Relaxed structures from a DFT study of interstitial O in AlN (P63mc)

They can include metastable forms, forms that only their symmetry keeps from distorting, and reference structures, such as a clean host or a free molecule. Many lattices were held, and may come from another functional. Learned potentials proposed many of the starting structures, and made any amorphous part.

A supercell with the defect (80 Al, 80 N and 1 O atoms, charge -2), relaxed in r2SCAN:
161
Lattice="-12.4285 0 0 6.2142 -5.3817 9.9579 -1.5536 13.4542 0" pbc="T T T"
Al -9.348 1.779 0.036
Al -6.213 1.786 0.004
Al -3.08 1.78 0.036
Al -10.881 4.482 0.006
Al -1.55 4.484 0.007
Al -12.432 7.187 0.019
Al -3.106 7.186 0.001
Al -10.877 9.874 0.01
Al -7.765 9.869 0.006
Al -4.664 9.871 0.006
Al -1.552 9.903 0.04
Al -9.325 12.551 0.01
Al -6.209 12.551 0.009
N -10.761 -0.963 1.796
N -1.667 -0.964 1.794
N 0 1.928 1.794
N -7.747 -0.904 1.906
N -4.68 -0.903 1.905
N -9.355 1.773 1.926
N -6.213 1.787 1.904
N -3.073 1.775 1.927
N -10.865 4.51 1.903
N -7.771 4.473 1.896
N -4.656 4.478 1.897
N -1.564 4.512 1.904
N -9.314 7.174 1.9
N -6.217 7.164 1.892
N -3.109 7.19 1.902
N -0.002 7.191 1.914
N -10.861 9.846 1.906
N -4.678 9.845 1.902
N -7.766 9.863 1.905
N -1.553 9.909 1.928
Al -7.789 0.897 2.495
Al -4.638 0.897 2.495
Al -9.334 3.564 2.493
Al -6.213 3.579 2.483
Al -3.094 3.566 2.495
Al -0.001 3.613 2.476
Al -10.874 6.289 2.49
Al -7.768 6.265 2.479
Al -4.656 6.275 2.479
Al -1.559 6.292 2.493
Al -9.318 8.963 2.49
Al -6.216 8.957 2.487
Al -3.095 8.996 2.496
Al -0.014 8.998 2.503
Al -10.857 11.65 2.479
Al -4.679 11.648 2.477
Al -7.767 11.661 2.499
Al -10.999 0.826 2.561
Al -1.43 0.826 2.561
Al -1.553 11.806 2.563
O -0.001 0.002 3.248
N -9.328 -1.791 4.385
N -6.215 -1.788 4.399
N -3.1 -1.79 4.384
N -7.744 0.906 4.399
N -4.685 0.907 4.399
N -9.296 3.613 4.395
N -6.216 3.594 4.389
N -3.13 3.614 4.399
N 0 3.578 4.385
N -7.763 6.291 4.38
N -4.67 6.28 4.381
N -1.554 6.268 4.394
N 1.559 6.266 4.39
N -3.117 8.937 4.397
N 0.01 8.935 4.402
N -9.323 8.972 4.389
N -6.213 8.976 4.386
N 0.001 -1.946 4.545
N -1.683 0.972 4.545
N 1.683 0.972 4.545
Al -7.783 -0.887 4.976
Al -4.646 -0.887 4.975
Al -1.512 -0.874 4.964
Al 1.513 -0.874 4.966
Al 0 1.742 4.962
Al -9.252 1.838 5.038
Al -6.215 1.798 4.985
Al -3.177 1.836 5.037
Al -7.76 4.502 4.976
Al -4.672 4.496 4.976
Al -1.553 4.466 4.977
Al 1.556 4.462 4.972
Al -9.323 7.176 4.971
Al -6.213 7.187 4.969
Al -3.113 7.159 4.977
Al 0.006 7.155 4.978
Al -1.554 9.78 5.041
Al -7.768 9.873 4.972
Al -4.647 9.876 4.973
Al 1.54 9.874 4.976
N -6.215 -3.582 6.864
N -3.102 -3.589 6.872
N 0 -3.641 6.941
N 3.103 -3.59 6.874
N -7.774 -0.889 6.876
N -4.655 -0.889 6.876
N -1.558 -0.904 6.898
N 1.559 -0.902 6.899
N -6.215 1.801 6.891
N -3.146 1.819 6.937
N 0 1.794 6.897
N 3.146 1.822 6.938
N -7.761 4.495 6.873
N -4.669 4.487 6.875
N -1.556 4.481 6.883
N 1.558 4.473 6.873
N -9.324 7.174 6.863
N -6.211 7.18 6.862
N -3.107 7.167 6.874
N 0 7.165 6.875
Al -6.215 -1.782 7.448
Al 0.001 -1.81 7.447
Al -1.564 0.899 7.444
Al 1.566 0.901 7.445
Al -3.103 -1.796 7.471
Al 3.103 -1.796 7.472
Al -7.758 0.899 7.493
Al -4.673 0.899 7.492
Al -6.219 3.595 7.481
Al -3.116 3.602 7.488
Al 0.001 3.578 7.466
Al 3.119 3.607 7.493
Al -7.765 6.286 7.459
Al -4.66 6.277 7.456
Al -1.553 6.275 7.47
Al 1.549 6.267 7.451
Al -6.213 8.976 7.456
Al -3.119 8.955 7.494
Al 0.013 8.953 7.494
Al 3.105 8.972 7.455
N -4.663 -4.484 9.334
N 4.663 -4.486 9.334
N -6.215 -1.764 9.327
N -7.766 6.285 9.336
N -4.639 6.266 9.331
N 1.531 6.263 9.328
N -1.567 -4.491 9.389
N 1.568 -4.491 9.389
N -3.116 -1.804 9.376
N 0.001 -1.802 9.367
N 3.116 -1.804 9.376
N -4.669 0.901 9.388
N -1.558 0.892 9.365
N 1.561 0.897 9.368
N 4.666 0.902 9.387
N -6.22 3.599 9.38
N -3.107 3.595 9.383
N -0.002 3.586 9.37
N 3.114 3.607 9.388
N -1.553 6.279 9.369
Al -6.215 -3.565 9.926
Al -1.556 -0.907 9.949
Al 1.557 -0.904 9.95
Al 0 1.785 9.944
Al -6.197 7.17 9.93
Al 3.089 7.167 9.927
Al -3.105 1.793 9.954
